Relaxed structures: K2SnTeO6

One point defect at a time was put into K2SnTeO6: K vacancy (site 2 of 2); K interstitial. The perfect cell has 40 atoms. Its lattice was held, and the atoms relaxed.

A neutral K vacancy (site 2 of 2) in K2SnTeO6 (R3), 40-atom cell, spin-polarized, relaxed in r2SCAN:
{"group": "R3", "cell": {"a": 10.855, "c": 18.217}, "sites": [["K", "3a", 0, 0, 0.5006], ["K", "9b", 0.1665, 0.3379, 0.5479], ["K", "9b", 0.1815, 0.8105, 0.8373], ["O", "9b", 0.0321, 0.8531, 0.964], ["O", "9b", 0.0335, 0.6678, 0.0886], ["O", "9b", 0.0358, 0.3531, 0.9653], ["O", "9b", 0.0447, 0.1749, 0.0872], ["O", "9b", 0.1386, 0.4626, 0.089], ["O", "9b", 0.1428, 0.6749, 0.9651], ["O", "9b", 0.1554, 0.1301, 0.6312], ["O", "9b", 0.1584, 0.0198, 0.7542], ["Sn", "3a", 0, 0, 0.0221], ["Sn", "9b", 0.1628, 0.3341, 0.356], ["Te", "3a", 0, 0, 0.6959], ["Te", "9b", 0.1636, 0.8281, 0.0281]]}

A neutral K vacancy (site 2 of 2) in K2SnTeO6 (R3), 40-atom cell, spin-polarized, relaxed in PBEsol:
{"group": "R3", "cell": {"a": 10.889, "c": 18.133}, "sites": [["K", "3a", 0, 0, 0.4992], ["K", "9b", 0.1667, 0.3383, 0.5489], ["K", "9b", 0.1816, 0.8096, 0.8367], ["O", "9b", 0.0325, 0.8537, 0.963], ["O", "9b", 0.0335, 0.6672, 0.0896], ["O", "9b", 0.036, 0.3534, 0.9644], ["O", "9b", 0.0457, 0.1746, 0.0885], ["O", "9b", 0.1381, 0.4623, 0.0898], ["O", "9b", 0.1423, 0.6749, 0.9643], ["O", "9b", 0.1554, 0.13, 0.6302], ["O", "9b", 0.1588, 0.02, 0.755], ["Sn", "3a", 0, 0, 0.0219], ["Sn", "9b", 0.1627, 0.3339, 0.3559], ["Te", "3a", 0, 0, 0.6959], ["Te", "9b", 0.1632, 0.8281, 0.0282]]}

A neutral K interstitial in K2SnTeO6 (R3), 40-atom cell, relaxed in r2SCAN:
{"group": "R3", "cell": {"a": 10.855, "c": 18.217}, "sites": [["K", "3a", 0, 0, 0.3624], ["K", "3a", 0, 0, 0.724], ["K", "3a", 0, 0, 0.9941], ["K", "9b", 0.0215, 0.508, 0.7186], ["K", "9b", 0.1735, 0.8213, 0.3322], ["O", "9b", 0.009, 0.7044, 0.9224], ["O", "9b", 0.0191, 0.8485, 0.4693], ["O", "9b", 0.0411, 0.3477, 0.4647], ["O", "9b", 0.0541, 0.1771, 0.5959], ["O", "9b", 0.1365, 0.6718, 0.4636], ["O", "9b", 0.1412, 0.462, 0.5883], ["O", "9b", 0.157, 0.0161, 0.251], ["O", "9b", 0.1631, 0.1168, 0.1233], ["Sn", "3a", 0, 0, 0.5325], ["Sn", "9b", 0.001, 0.4894, 0.5217], ["Te", "3a", 0, 0, 0.1873], ["Te", "9b", 0.0001, 0.5109, 0.1966]]}

A neutral K interstitial in K2SnTeO6 (R3), 40-atom cell, relaxed in PBEsol:
{"group": "R3", "cell": {"a": 10.889, "c": 18.133}, "sites": [["K", "3a", 0, 0, 0.3624], ["K", "3a", 0, 0, 0.7257], ["K", "3a", 0, 0, 0.9927], ["K", "9b", 0.0218, 0.5084, 0.72], ["K", "9b", 0.174, 0.8211, 0.3309], ["O", "9b", 0.0099, 0.7055, 0.9233], ["O", "9b", 0.0191, 0.8488, 0.4685], ["O", "9b", 0.0415, 0.3483, 0.4637], ["O", "9b", 0.055, 0.1767, 0.597], ["O", "9b", 0.1355, 0.6714, 0.4625], ["O", "9b", 0.1401, 0.4615, 0.5893], ["O", "9b", 0.1564, 0.0154, 0.2515], ["O", "9b", 0.1628, 0.116, 0.1224], ["Sn", "3a", 0, 0, 0.5327], ["Sn", "9b", 0.0009, 0.4893, 0.5216], ["Te", "3a", 0, 0, 0.1873], ["Te", "9b", 0.0001, 0.511, 0.1967]]}
